Relaxed point defects in AgLuCu3In3Si4S16 (P-4)

Each is one defect in a periodic cell, named by the atoms that it adds and removes. Nearby atoms may have rearranged, and its site needn't be the most stable one. Unless it was free, the lattice is the bulk crystal's, which may come from another functional.

In in place of one S atom (Ag4Cu12In13Lu4S63Si16, charge -2, atomic moments summing to 0.6 μB), loosely relaxed in r2SCAN:
112
Lattice="11.3084 0 0 0 11.3084 0 0 0 19.7892" pbc="T T T"
Ag 5.758 5.878 0.049
Lu 2.821 2.857 0.059
Lu 2.701 8.568 0.403
S 1.042 6.785 1.26
S 10.01 9.608 1.302
S 4.855 9.694 1.267
S 1.178 1.555 1.476
S 4.502 4.154 1.497
S 7.031 1.553 1.605
S 9.884 4.033 1.635
S 7.149 7.061 1.752
Si 0.072 8.316 2.342
Si 11.206 2.732 2.722
Si 5.711 2.857 2.658
Si 5.873 8.506 2.667
S 1.738 9.542 2.773
S 4.316 1.632 3.712
S 1.34 4.018 3.678
S 7.082 4.026 3.79
S 4.412 7.418 3.751
S 10.051 7.462 3.788
S 7.14 9.789 3.811
S 10.014 1.485 3.872
Cu 2.736 8.795 4.739
In 0.067 5.74 4.932
Cu 2.855 2.858 5.019
In 5.732 5.719 4.997
In 5.697 0.068 5.1
Cu 8.564 2.769 5.057
Cu 8.537 8.607 5.162
In 0.437 10.975 5.153
S 1.692 7.243 6.075
S 4.089 4.397 6.238
S 9.782 4.308 6.33
S 3.858 10.195 6.267
S 7.358 7.02 6.371
S 7.286 1.414 6.451
S 1.611 1.813 6.666
S 9.646 9.888 6.661
Si 2.733 5.743 7.213
Si 8.522 5.628 7.472
Si 2.835 0.296 7.562
Si 8.43 11.287 7.563
In 0.984 4.128 8.276
S 4.094 6.844 8.521
S 7.134 4.445 8.586
S 9.863 6.848 8.604
S 1.464 10.275 8.588
S 9.798 1.212 8.698
S 4.276 1.286 8.739
S 6.969 10.161 8.666
Cu 5.579 5.651 9.846
In 2.775 8.524 9.77
In 8.423 8.519 9.79
Cu 11.297 0.045 10.004
In 2.707 2.84 10.04
In 8.414 2.8 9.968
Cu 5.583 11.303 10.048
Cu 10.993 5.627 10.107
S 1.188 7.06 11.131
S 6.816 7.115 11.147
S 10.069 9.787 11.208
S 6.852 1.437 11.338
S 4.468 4.209 11.283
S 4.338 9.816 11.263
S 10.015 4.092 11.403
S 1.22 1.296 11.495
Si 5.609 8.448 12.283
Si 11.276 8.397 12.273
Si 11.289 2.711 12.442
Si 5.642 2.85 12.376
S 4.247 7.232 13.396
S 9.907 7.192 13.385
S 1.355 9.569 13.397
S 6.99 9.658 13.379
S 9.88 1.544 13.52
S 4.264 1.651 13.487
S 1.347 3.985 13.491
S 7.029 4.055 13.464
In 5.603 5.644 14.725
Cu 8.463 8.448 14.68
In 0.031 11.224 14.69
In 5.626 11.276 14.699
Cu 2.826 2.84 14.842
Cu 8.44 2.811 14.769
In 11.299 5.635 14.753
Cu 2.823 8.426 14.761
S 1.613 1.266 16.048
S 7.231 1.33 16.028
S 9.656 4.274 16.042
S 7.217 7.024 16.013
S 9.699 9.885 15.998
S 4.035 4.339 16.132
S 1.571 7.011 16.087
S 4.059 9.896 16.05
Si 8.427 5.65 17.104
Si 8.491 11.271 17.076
Si 2.775 5.674 17.246
Si 2.829 11.23 17.18
S 7.147 10.038 18.139
S 9.786 1.239 18.162
S 1.486 4.261 18.177
S 7.119 4.431 18.243
S 9.754 6.899 18.168
S 4.07 1.266 18.268
S 1.578 9.95 18.297
S 3.936 6.945 18.472
Ag 10.975 5.249 19.606
Ag 5.879 0.275 19.664
Lu 8.479 2.81 19.715
Lu 8.321 8.372 19.694
Ag 11.301 11.281 19.727

In in place of one Ag atom (Ag3Cu12In13Lu4S64Si16, charge +2), relaxed in r2SCAN:
112
Lattice="11.3084 0 0 0 11.3084 0 0 0 19.7892" pbc="T T T"
Lu 8.379 2.911 0.029
Ag 5.649 5.653 -0.002
Lu 2.931 8.392 0.032
Ag 5.658 11.303 0.015
S 1.265 1.548 1.474
S 10.034 4.126 1.536
S 1.271 7.182 1.537
S 10.045 9.765 1.477
S 6.898 1.54 1.56
S 4.394 4.17 1.609
S 6.909 7.139 1.605
S 4.408 9.769 1.562
Si 5.646 2.833 2.706
Si 11.235 2.831 2.699
Si 0.073 8.479 2.7
Si 5.661 8.475 2.707
S 9.926 1.541 3.738
S 1.353 4.005 3.73
S 9.955 7.306 3.73
S 1.382 9.767 3.741
S 4.277 1.592 3.76
S 7.022 4.043 3.782
S 4.285 7.265 3.783
S 7.033 9.716 3.759
In 5.654 0 5.12
Cu 2.825 2.816 5.066
Cu 8.49 2.804 5.059
In -0.001 5.654 5.094
In 5.654 5.654 5.122
Cu 2.817 8.505 5.06
Cu 8.481 8.493 5.068
In 0 0.001 5.181
S 1.617 1.391 6.422
S 7.278 1.373 6.399
S 4.025 4.274 6.39
S 9.695 4.278 6.372
S 1.612 7.031 6.373
S 7.281 7.034 6.39
S 4.031 9.935 6.4
S 9.691 9.918 6.421
Si 2.832 0.003 7.51
Si 2.822 5.655 7.488
Si 8.485 5.653 7.488
Si 8.476 11.306 7.51
S 4.21 1.223 8.58
S 9.855 1.218 8.582
S 1.446 4.441 8.569
S 7.106 4.438 8.568
S 4.202 6.87 8.567
S 9.863 6.867 8.569
S 1.454 10.091 8.582
S 7.098 10.087 8.581
Cu 0 0.001 9.893
Cu 5.654 0.001 9.897
In 2.828 2.836 9.89
In 8.473 2.828 9.897
Cu -0.001 5.654 9.888
Cu 5.654 5.655 9.892
In 2.836 8.48 9.897
In 8.481 8.473 9.889
S 6.869 1.447 11.223
S 1.219 1.455 11.21
S 4.437 4.202 11.223
S 10.085 4.209 11.212
S 1.223 7.099 11.21
S 6.872 7.107 11.222
S 4.44 9.861 11.222
S 10.09 9.853 11.209
Si 5.653 2.824 12.3
Si 11.306 2.832 12.28
Si 0.003 8.477 12.279
Si 5.656 8.484 12.3
S 4.276 1.616 13.418
S 9.917 1.62 13.372
S 1.375 4.03 13.392
S 7.036 4.026 13.401
S 4.273 7.282 13.399
S 9.933 7.279 13.39
S 1.393 9.69 13.369
S 7.034 9.693 13.417
In 0.002 0 14.606
In 5.655 0 14.687
Cu 2.804 2.819 14.725
Cu 8.492 2.827 14.719
In 0 5.655 14.665
In 5.654 5.654 14.664
Cu 2.818 8.482 14.716
Cu 8.505 8.49 14.724
S 4.045 4.286 16.009
S 9.717 4.28 16.03
S 1.591 7.032 16.028
S 7.262 7.023 16.007
S 9.769 9.927 16.048
S 7.303 1.349 16.059
S 1.542 1.38 16.052
S 4.009 9.957 16.057
Si 2.835 0.072 17.088
Si 8.474 5.65 17.082
Si 2.832 5.662 17.081
Si 8.479 11.233 17.088
S 1.54 4.411 18.227
S 7.141 4.398 18.184
S 4.169 6.914 18.179
S 9.769 6.903 18.224
S 4.128 1.272 18.253
S 9.763 1.263 18.31
S 1.551 10.04 18.311
S 7.185 10.031 18.251
Lu 2.916 2.932 19.756
Ag 11.304 5.655 19.771
Lu 8.398 8.378 19.761
In 0.004 11.307 19.785

In in place of one Ag atom (Ag3Cu12In13Lu4S64Si16, charge +1, atomic moments summing to 0.7 μB), relaxed in r2SCAN:
112
Lattice="11.3084 0 0 0 11.3084 0 0 0 19.7892" pbc="T T T"
In 0.008 0.002 0.003
Lu 8.394 2.926 0.034
Ag 5.65 5.654 0.001
Lu 2.917 8.379 0.035
Ag 5.658 11.303 0.027
S 10.073 4.128 1.532
S 1.235 7.18 1.534
S 6.905 1.542 1.567
S 1.38 1.631 1.576
S 4.41 4.168 1.61
S 6.895 7.139 1.608
S 9.937 9.683 1.57
S 4.401 9.768 1.57
Si 5.659 2.836 2.71
Si 0.018 2.877 2.701
Si 11.293 8.435 2.7
Si 5.649 8.473 2.708
S 9.978 1.596 3.734
S 1.332 9.714 3.736
S 4.291 1.611 3.789
S 7.036 4.048 3.789
S 1.368 4.084 3.8
S 9.94 7.229 3.798
S 4.274 7.261 3.791
S 7.016 9.698 3.788
In 0 0.001 5.137
In 5.655 0.001 5.122
Cu 2.829 2.834 5.086
Cu 8.507 2.807 5.062
In 5.654 5.653 5.116
Cu 2.802 8.502 5.063
Cu 8.479 8.476 5.085
In -0.001 5.656 5.177
S 1.613 1.385 6.413
S 7.284 1.374 6.398
S 4.038 4.285 6.414
S 9.689 4.255 6.425
S 7.269 7.025 6.413
S 1.618 7.056 6.426
S 4.025 9.937 6.398
S 9.697 9.923 6.413
Si 2.826 0.004 7.502
Si 8.473 5.641 7.503
Si 2.833 5.668 7.504
Si 8.482 11.305 7.5
S 4.208 1.221 8.576
S 9.855 1.212 8.585
S 1.454 4.448 8.579
S 7.094 4.427 8.583
S 4.213 6.881 8.583
S 9.853 6.86 8.578
S 1.452 10.096 8.585
S 7.102 10.089 8.577
Cu 0 0.001 9.895
Cu 5.654 0 9.892
In 2.825 2.83 9.888
In 8.479 2.825 9.896
Cu -0.001 5.654 9.894
Cu 5.654 5.654 9.893
In 2.828 8.484 9.896
In 8.483 8.479 9.889
S 1.214 1.457 11.208
S 6.861 1.457 11.212
S 4.426 4.212 11.209
S 10.086 4.205 11.214
S 1.222 7.102 11.214
S 6.882 7.097 11.209
S 4.446 9.852 11.212
S 10.094 9.852 11.208
Si 5.64 2.834 12.287
Si 11.303 2.828 12.291
Si 0.006 8.48 12.289
Si 5.669 8.475 12.287
S 4.252 1.618 13.367
S 9.921 1.614 13.38
S 1.375 4.025 13.394
S 7.026 4.037 13.377
S 4.283 7.27 13.376
S 9.934 7.283 13.392
S 1.388 9.693 13.379
S 7.057 9.69 13.366
In 0.001 0 14.648
In 5.655 0 14.61
Cu 2.807 2.803 14.721
Cu 8.474 2.829 14.7
In 5.654 5.654 14.669
In 11.307 5.654 14.665
Cu 2.835 8.478 14.698
Cu 8.502 8.504 14.72
S 7.226 1.366 15.993
S 4.049 4.275 15.999
S 9.698 4.291 16.003
S 1.61 7.016 16
S 7.258 7.035 15.998
S 4.084 9.941 15.99
S 9.716 9.975 16.049
S 1.594 1.331 16.053
Si 8.436 0.012 17.085
Si 2.835 5.649 17.078
Si 8.472 5.661 17.077
Si 2.874 11.292 17.085
S 9.686 1.366 18.214
S 1.54 4.4 18.215
S 7.144 4.414 18.185
S 4.167 6.897 18.18
S 9.767 6.911 18.212
S 1.625 9.935 18.212
S 7.183 10.067 18.249
S 4.127 1.234 18.253
Lu 2.933 2.92 19.752
Ag 11.305 5.656 19.752
Lu 8.377 8.389 19.755

In in place of one Lu atom (Ag4Cu12In13Lu3S64Si16, charge -2), relaxed in r2SCAN:
112
Lattice="11.3084 0 0 0 11.3084 0 0 0 19.7892" pbc="T T T"
Ag 0.041 0.072 0.059
In 2.436 3.292 0.085
Ag 5.684 5.457 0.137
S 1.2 7.117 1.441
S 10.105 4.005 1.503
S 6.916 7.187 1.542
S 10.041 9.725 1.533
S 4.411 9.771 1.531
S 6.925 1.518 1.566
S 1.339 1.356 1.757
S 4.418 4.165 1.829
Si 11.283 8.387 2.612
Si 0.017 2.676 2.662
Si 5.696 2.823 2.724
Si 5.663 8.484 2.652
S 1.355 9.588 3.731
S 4.345 1.572 3.835
S 9.899 1.557 3.807
S 1.336 3.971 3.777
S 7.125 3.986 3.844
S 9.928 7.186 3.751
S 4.315 7.27 3.777
S 7.037 9.686 3.773
In 5.68 5.602 5.018
In 0.023 11.252 5.002
Cu 2.835 2.796 5.073
In 0.013 5.596 5.063
Cu 8.503 8.45 5.059
Cu 2.832 8.452 5.07
In 5.679 11.273 5.118
Cu 8.535 2.788 5.163
S 1.608 1.317 6.371
S 4.047 4.276 6.385
S 1.607 7.004 6.389
S 7.282 6.994 6.382
S 4.041 9.897 6.419
S 9.727 9.902 6.39
S 7.288 1.339 6.452
S 9.742 4.256 6.464
Si 2.838 5.648 7.474
Si 8.497 5.645 7.49
Si 2.819 11.278 7.484
Si 8.523 11.271 7.494
S 4.19 1.211 8.554
S 9.887 1.173 8.604
S 1.46 4.441 8.574
S 7.122 4.438 8.588
S 4.204 6.87 8.572
S 9.877 6.866 8.571
S 1.458 10.076 8.608
S 7.147 10.059 8.584
Cu 5.683 0.016 9.841
In 2.816 2.818 9.882
In 8.515 2.821 9.883
Cu 0.023 5.667 9.907
Cu 5.669 5.671 9.886
In 2.839 8.469 9.923
In 8.53 8.466 9.909
Cu 0.017 11.281 9.945
S 1.209 1.484 11.225
S 6.87 1.469 11.179
S 4.428 4.203 11.176
S 10.095 4.212 11.206
S 1.24 7.099 11.243
S 6.901 7.116 11.208
S 4.487 9.874 11.164
S 10.113 9.812 11.256
Si 5.647 2.839 12.272
Si 0.003 2.866 12.337
Si 5.704 8.521 12.28
Si 0.029 8.453 12.381
S 7.023 4.075 13.314
S 4.307 7.344 13.344
S 1.414 9.789 13.313
S 4.297 1.619 13.372
S 9.939 1.616 13.39
S 1.365 4.085 13.403
S 7.071 9.722 13.387
S 10.052 7.239 13.542
Cu 8.394 2.78 14.627
Cu 2.981 8.724 14.62
In 0.035 0.013 14.723
In 5.674 0.021 14.714
Cu 2.855 2.861 14.672
In 5.673 5.71 14.655
Cu 8.5 8.463 14.732
In 0.14 5.587 15.06
S 4.056 4.388 15.935
S 9.436 4.35 15.906
S 1.771 7.315 15.882
S 1.639 1.391 15.977
S 7.265 1.385 16.03
S 9.703 9.972 16.036
S 7.165 7.112 16.065
S 4.109 10.039 16.105
Si 2.738 5.759 16.952
Si 8.493 0.032 17.143
Si 8.342 5.671 17.129
Si 2.865 0.13 17.205
S 1.113 4.505 17.362
S 7.045 4.362 18.189
S 1.524 10.113 18.214
S 9.774 1.29 18.276
S 3.994 1.451 18.34
S 9.686 6.794 18.326
S 7.173 10.112 18.258
S 3.924 6.684 18.461
Ag 0.226 5.307 19.632
Ag 5.535 0.114 19.743
Lu 8.408 2.862 19.773
Lu 2.773 8.532 19.775
Lu 8.445 8.489 19.764

In in place of one Cu atom (Ag4Cu11In13Lu4S64Si16, charge +2), relaxed in r2SCAN:
112
Lattice="11.3084 0 0 0 11.3084 0 0 0 19.7892" pbc="T T T"
Lu 8.478 2.824 0.009
Lu 2.83 8.485 0.008
Ag 5.656 11.306 -0.001
S 4.375 4.136 1.55
S 6.933 7.172 1.549
S 10.042 9.782 1.55
S 1.267 1.527 1.55
S 6.909 1.526 1.563
S 10.04 4.136 1.558
S 1.268 7.173 1.557
S 4.399 9.782 1.563
Si 0.002 2.83 2.642
Si 5.64 2.836 2.645
Si 5.668 8.471 2.645
Si 11.307 8.478 2.641
S 9.931 1.612 3.742
S 7.016 4.05 3.746
S 4.292 7.258 3.747
S 1.378 9.695 3.742
S 4.266 1.62 3.753
S 1.371 4.038 3.756
S 9.938 7.27 3.755
S 7.043 9.687 3.752
In 0.001 0 5
In 5.655 0 4.989
Cu 8.478 2.839 5.037
In 0.001 5.655 5.031
In 5.655 5.654 5.05
Cu 2.831 8.47 5.037
Cu 2.816 2.832 5.07
Cu 8.494 8.479 5.071
S 1.587 1.367 6.411
S 7.249 1.381 6.359
S 4.045 4.279 6.394
S 9.703 4.277 6.374
S 1.606 7.033 6.374
S 7.264 7.029 6.394
S 4.061 9.927 6.359
S 9.723 9.941 6.411
Si 2.879 0.02 7.403
Si 8.488 5.646 7.444
Si 2.822 5.663 7.444
Si 8.431 11.288 7.404
S 9.757 1.351 8.498
S 1.554 9.958 8.499
S 4.22 1.186 8.571
S 1.444 4.449 8.553
S 7.093 4.451 8.554
S 4.218 6.859 8.553
S 9.867 6.862 8.552
S 7.091 10.123 8.573
In 2.94 2.925 9.785
In 8.372 8.385 9.786
In 0.002 0 9.891
Cu 5.655 0.002 9.916
Cu 0.001 5.656 9.868
Cu 5.656 5.656 9.889
In 8.385 2.938 10
In 2.928 8.371 10.002
S 6.863 1.444 11.238
S 4.453 4.218 11.234
S 10.121 4.218 11.218
S 1.191 7.092 11.219
S 6.859 7.093 11.235
S 4.448 9.867 11.239
S 1.35 1.552 11.289
S 9.962 9.759 11.29
Si 5.647 2.824 12.342
Si 5.665 8.488 12.343
Si 11.288 2.877 12.382
Si 0.024 8.434 12.382
S 4.276 1.608 13.412
S 9.94 1.588 13.379
S 7.033 4.044 13.395
S 1.383 4.059 13.426
S 4.279 7.267 13.395
S 9.929 7.252 13.426
S 1.372 9.723 13.378
S 7.037 9.704 13.412
Cu 2.84 2.832 14.743
Cu 8.481 2.817 14.712
In 5.656 5.656 14.733
Cu 2.831 8.494 14.711
Cu 8.473 8.479 14.744
In 0.002 0.001 14.785
In 5.656 0.001 14.75
In 0.001 5.655 14.792
S 1.613 1.378 16.045
S 7.27 1.371 16.03
S 4.052 4.295 16.038
S 9.691 4.269 16.034
S 1.62 7.042 16.033
S 7.259 7.016 16.04
S 4.041 9.941 16.03
S 9.699 9.933 16.046
Si 2.833 0 17.143
Si 8.479 0.003 17.143
Si 8.473 5.642 17.14
Si 2.838 5.669 17.139
S 4.137 1.268 18.228
S 9.783 1.269 18.235
S 1.527 4.4 18.22
S 7.174 4.375 18.233
S 4.137 6.935 18.234
S 9.784 6.91 18.222
S 1.528 10.043 18.234
S 7.175 10.042 18.226
Ag 0 0 19.787
Lu 2.823 2.83 19.775
Ag 0.001 5.653 19.787
Ag 5.654 5.653 19.786
Lu 8.484 8.479 19.775

In in place of one Cu atom (Ag4Cu11In13Lu4S64Si16, charge +1, atomic moments summing to 0.7 μB), relaxed in r2SCAN:
112
Lattice="11.3084 0 0 0 11.3084 0 0 0 19.7892" pbc="T T T"
Lu 8.485 2.825 0.007
Ag 0 5.654 0
Lu 2.824 8.484 0.007
S 1.259 1.53 1.544
S 6.902 1.539 1.547
S 4.366 4.152 1.538
S 6.943 7.159 1.54
S 4.406 9.771 1.548
S 10.05 9.78 1.544
S 10.041 4.135 1.558
S 1.268 7.174 1.559
Si 5.63 2.848 2.632
Si 11.307 2.828 2.649
Si 0.002 8.481 2.649
Si 5.678 8.462 2.633
S 4.249 1.62 3.703
S 9.935 1.608 3.747
S 7.006 4.057 3.731
S 4.302 7.252 3.731
S 1.373 9.7 3.748
S 7.059 9.689 3.704
S 1.367 4.035 3.756
S 9.941 7.274 3.756
In 5.654 0.001 4.93
In 0 0 5.037
Cu 8.464 2.837 5.023
In 0 5.655 5.039
Cu 2.844 8.472 5.024
Cu 2.82 2.815 5.06
In 5.654 5.655 5.059
Cu 8.489 8.495 5.06
S 7.189 1.388 6.307
S 4.119 9.921 6.308
S 1.63 1.332 6.405
S 4.046 4.268 6.379
S 9.684 4.289 6.352
S 1.625 7.02 6.353
S 7.263 7.042 6.379
S 9.678 9.977 6.405
Si 8.399 0.043 7.402
Si 2.826 5.65 7.444
Si 8.482 5.659 7.443
Si 2.91 11.266 7.404
S 9.709 1.436 8.392
S 1.601 9.874 8.396
S 1.452 4.437 8.55
S 9.858 6.871 8.548
S 4.211 1.174 8.578
S 7.095 4.47 8.558
S 4.215 6.84 8.556
S 7.098 10.136 8.578
In 2.929 2.911 9.821
In 8.383 8.399 9.819
In 0.002 0.003 9.91
Cu 5.655 0.001 9.925
Cu 0.001 5.656 9.856
Cu 5.655 5.656 9.889
In 8.411 2.918 9.959
In 2.9 8.39 9.959
S 6.877 1.454 11.237
S 4.478 4.216 11.233
S 10.14 4.206 11.208
S 1.173 7.103 11.209
S 6.834 7.094 11.232
S 4.435 9.855 11.237
S 1.455 1.618 11.397
S 9.861 9.691 11.392
Si 5.668 2.829 12.346
Si 5.646 8.482 12.345
Si 0.052 2.915 12.387
Si 11.26 8.394 12.387
S 4.293 1.631 13.436
S 9.982 1.632 13.378
S 7.053 4.047 13.41
S 4.26 7.265 13.41
S 1.331 9.678 13.377
S 7.02 9.68 13.435
S 1.396 4.128 13.482
S 9.915 7.183 13.482
In 0.002 0 14.743
In 5.657 0.002 14.741
Cu 8.502 2.818 14.72
In 5.657 5.655 14.722
Cu 2.81 8.493 14.721
Cu 2.841 2.848 14.759
Cu 8.472 8.463 14.759
In 0.001 5.655 14.857
S 1.609 1.373 16.035
S 7.278 1.365 16.027
S 4.035 9.947 16.026
S 9.705 9.937 16.036
S 9.693 4.25 16.087
S 4.061 4.307 16.056
S 7.251 7.004 16.056
S 1.619 7.059 16.085
Si 2.828 0.004 17.136
Si 8.483 11.306 17.135
Si 8.462 5.63 17.154
Si 2.85 5.681 17.154
S 4.137 1.27 18.223
S 9.78 1.26 18.239
S 1.54 4.407 18.235
S 7.159 4.364 18.245
S 4.153 6.946 18.247
S 9.771 6.904 18.236
S 7.175 10.04 18.223
S 1.53 10.051 18.24
Ag 0 0.001 19.786
Ag 5.655 -0.001 19.783
Lu 2.826 2.824 19.778
Ag 5.656 5.654 19.786
Lu 8.483 8.485 19.78

In in place of one Si atom (Ag4Cu12In13Lu4S64Si15, charge -3), loosely relaxed in r2SCAN:
112
Lattice="11.3084 0 0 0 11.3084 0 0 0 19.7892" pbc="T T T"
Lu 2.789 8.486 0.007
Ag 5.668 11.229 0.019
Ag 5.492 5.816 0.081
Lu 8.595 8.315 0.141
Ag 0.511 10.888 0.116
S 9.75 4.147 1.072
S 1.637 1.351 1.433
S 6.941 1.568 1.455
S 4.379 4.069 1.49
S 1.265 7.134 1.569
S 4.374 9.743 1.594
S 10.136 9.743 1.605
S 6.895 7.139 1.674
In 11.235 2.8 2.429
Si 5.683 2.817 2.606
Si 0.038 8.427 2.731
Si 5.635 8.469 2.73
S 9.756 1.396 3.783
S 4.319 1.633 3.766
S 7.019 4.031 3.764
S 1.484 4.177 3.754
S 9.969 7.215 3.818
S 7.007 9.71 3.798
S 4.27 7.261 3.851
S 1.366 9.637 3.881
In 5.626 0.018 5.098
In 11.25 0.001 5.097
Cu 8.461 2.762 5.065
Cu 2.817 2.868 5.057
In 0.082 5.601 5.114
In 5.632 5.596 5.111
Cu 8.498 8.484 5.073
Cu 2.814 8.432 5.2
S 1.597 1.386 6.372
S 9.703 4.247 6.365
S 7.281 7.005 6.367
S 7.206 1.368 6.457
S 4.049 4.238 6.47
S 1.598 6.98 6.537
S 9.67 9.903 6.466
S 4.021 9.981 6.452
Si 8.505 5.634 7.444
Si 2.789 0.054 7.53
Si 8.435 11.29 7.504
Si 2.837 5.593 7.593
S 9.811 1.23 8.549
S 7.101 4.425 8.487
S 4.222 6.92 8.533
S 9.858 6.834 8.571
S 1.426 10.101 8.586
S 7.082 10.083 8.616
S 4.121 1.253 8.674
S 1.549 4.369 8.761
Cu 5.752 5.75 9.76
Cu 11.216 11.272 9.835
Cu 5.624 0.019 9.897
In 8.423 2.834 9.868
Cu 11.278 5.587 9.907
In 2.827 8.478 9.891
In 8.475 8.456 9.896
In 2.891 2.746 10.328
S 4.568 4.422 11.132
S 0.927 1.458 11.22
S 6.818 1.519 11.196
S 9.942 4.242 11.247
S 1.181 7.112 11.184
S 6.913 7.064 11.189
S 4.446 9.816 11.182
S 10.067 9.849 11.195
Si 5.565 2.92 12.249
Si 5.715 8.48 12.287
Si 11.302 8.497 12.288
Si 11.112 2.842 12.356
S 3.924 1.742 12.851
S 4.288 7.239 13.306
S 7.038 9.731 13.261
S 1.241 4.028 13.39
S 9.914 7.319 13.387
S 1.369 9.703 13.366
S 9.79 1.636 13.521
S 6.931 3.893 13.583
Cu 2.841 2.811 14.585
Cu 2.858 8.468 14.637
Cu 8.425 8.584 14.63
In 0.01 0.032 14.693
In 5.776 0.496 14.684
In 5.622 5.685 14.702
In 11.256 5.696 14.695
Cu 8.439 2.764 14.985
S 4.154 9.894 15.83
S 1.624 7.003 15.936
S 7.216 7.147 15.932
S 1.704 1.308 15.97
S 4 4.272 15.991
S 9.654 10.037 15.974
S 9.655 4.407 16.072
S 7.557 1.662 16.84
Si 2.935 11.136 16.958
Si 2.777 5.637 17.098
Si 8.451 5.852 17.084
Si 8.752 0.031 17.416
S 9.84 7.156 18.03
S 1.595 9.826 17.995
S 4.189 1.086 18.141
S 4.06 6.949 18.188
S 1.495 4.435 18.268
S 7.129 4.738 18.265
S 7.419 9.995 18.454
S 10.192 1.015 18.595
Lu 8.33 2.682 19.314
Lu 2.922 2.74 19.613
Ag 11.163 5.843 19.698

In in place of one Si atom (Ag4Cu12In13Lu4S64Si15, charge -1), loosely relaxed in r2SCAN:
112
Lattice="11.3084 0 0 0 11.3084 0 0 0 19.7892" pbc="T T T"
Ag 5.647 0.005 0.011
Ag 5.662 5.647 0.012
Lu 8.494 8.445 0.025
Lu 2.813 8.516 0.024
S 1.514 1.376 1.312
S 9.794 4.275 1.312
S 1.248 7.195 1.544
S 10.059 9.767 1.543
S 6.905 1.533 1.564
S 4.402 4.121 1.566
S 6.912 7.176 1.582
S 4.396 9.785 1.582
In -0.001 2.825 2.563
Si 5.654 2.826 2.691
Si -0.001 8.481 2.69
Si 5.654 8.481 2.693
S 9.772 1.418 3.826
S 4.287 1.627 3.815
S 7.021 4.023 3.816
S 1.537 4.231 3.826
S 4.283 7.261 3.789
S 9.96 7.261 3.807
S 1.348 9.701 3.807
S 7.025 9.701 3.789
In 5.657 0.01 5.102
Cu 8.472 2.769 5.12
Cu 2.831 2.873 5.12
In 5.65 5.642 5.1
In 0.062 5.664 5.126
Cu 2.82 8.476 5.094
Cu 8.487 8.484 5.095
In 11.242 11.295 5.127
S 1.608 1.371 6.397
S 9.696 4.28 6.394
S 7.265 7.023 6.416
S 4.043 9.937 6.417
S 7.228 1.356 6.49
S 4.076 4.295 6.487
S 1.623 7.077 6.493
S 9.685 9.883 6.496
Si 2.819 0.007 7.487
Si 8.488 5.644 7.486
Si 2.848 5.683 7.529
Si 8.459 11.278 7.532
S 4.196 1.214 8.591
S 9.845 1.198 8.603
S 7.111 4.438 8.592
S 1.463 4.455 8.603
S 4.224 6.886 8.631
S 9.856 6.857 8.594
S 1.449 10.105 8.594
S 7.08 10.076 8.631
Cu 0.002 0.004 9.911
Cu 5.632 0.004 9.919
In 2.826 2.827 9.89
In 8.483 2.825 9.89
Cu 5.674 5.649 9.917
Cu 11.304 5.65 9.909
In 2.82 8.496 9.897
In 8.486 8.469 9.897
S 1.221 1.457 11.225
S 6.869 1.457 11.218
S 4.437 4.197 11.218
S 10.086 4.198 11.225
S 1.215 7.112 11.216
S 6.884 7.102 11.236
S 10.092 9.85 11.217
S 4.422 9.859 11.237
Si 0 2.827 12.307
Si 5.653 2.827 12.305
Si 0.001 8.482 12.304
Si 5.654 8.481 12.298
S 4.28 1.621 13.402
S 9.933 1.613 13.394
S 1.375 4.041 13.395
S 7.026 4.032 13.401
S 4.271 7.252 13.359
S 9.932 7.266 13.385
S 1.378 9.696 13.385
S 7.037 9.71 13.358
In 5.673 0.004 14.69
Cu 2.825 2.834 14.721
Cu 8.482 2.821 14.72
In 5.635 5.65 14.69
In 11.306 5.656 14.7
Cu 2.83 8.461 14.684
Cu 8.479 8.501 14.684
In 0.003 11.307 14.699
S 1.629 1.341 16.011
S 7.278 1.349 16.031
S 4.03 4.306 16.031
S 9.678 4.314 16.011
S 1.604 7.024 16.003
S 7.227 7.058 15.965
S 4.081 9.904 15.964
S 9.704 9.939 16.002
Si 2.802 5.666 17.135
Si 8.447 5.702 17.074
Si 2.862 11.26 17.073
Si 8.507 11.297 17.135
S 4.198 1.214 18.127
S 7.111 4.44 18.128
S 9.751 7.001 18.12
S 1.557 9.961 18.119
S 9.806 1.246 18.229
S 1.502 4.409 18.228
S 4.092 6.925 18.264
S 7.217 10.037 18.264
Lu 2.94 2.827 19.681
Lu 8.37 2.829 19.682
Ag 11.261 5.751 19.72
Ag 0.045 11.209 19.719
